Relaxed surfaces of HgGeS (P21/m)

Miller indices refer to the conventional cell with roughly a = 6.0 Å, b = 3.7 Å, c = 7.1 Å, beta = 111.0°. A slab's termination, or an adsorbate's site, needn't be the most stable one. Unless it was free, the lattice is the bulk crystal's, which may come from another functional.

A (100) slab (6 Ge, 6 Hg and 6 S atoms), relaxed in r2SCAN+rVV10 with the first 8 atoms held:
18
Lattice="3.5094 0 0 0 7.0296 0 0 0 30.5817" pbc="T T F"
Hg 0.877 4.706 11.718
Ge 0.877 0.335 12.967
S 0.877 2.516 14.268
S 2.632 6.51 14.358
Ge 2.632 1.661 15.659
Hg 2.632 4.32 16.908
Hg 0.877 6.702 17.615
Ge 0.877 2.332 18.864
Ge 0.877 5.397 7.102
S 0.877 0.499 8.344
S 2.632 4.506 8.472
Ge 2.632 6.693 9.756
Hg 2.632 2.322 10.991
S 0.877 4.52 20.155
S 2.632 1.485 20.255
Ge 2.632 3.699 21.569
Hg 2.632 6.311 22.721
Hg 0.877 1.79 23.327
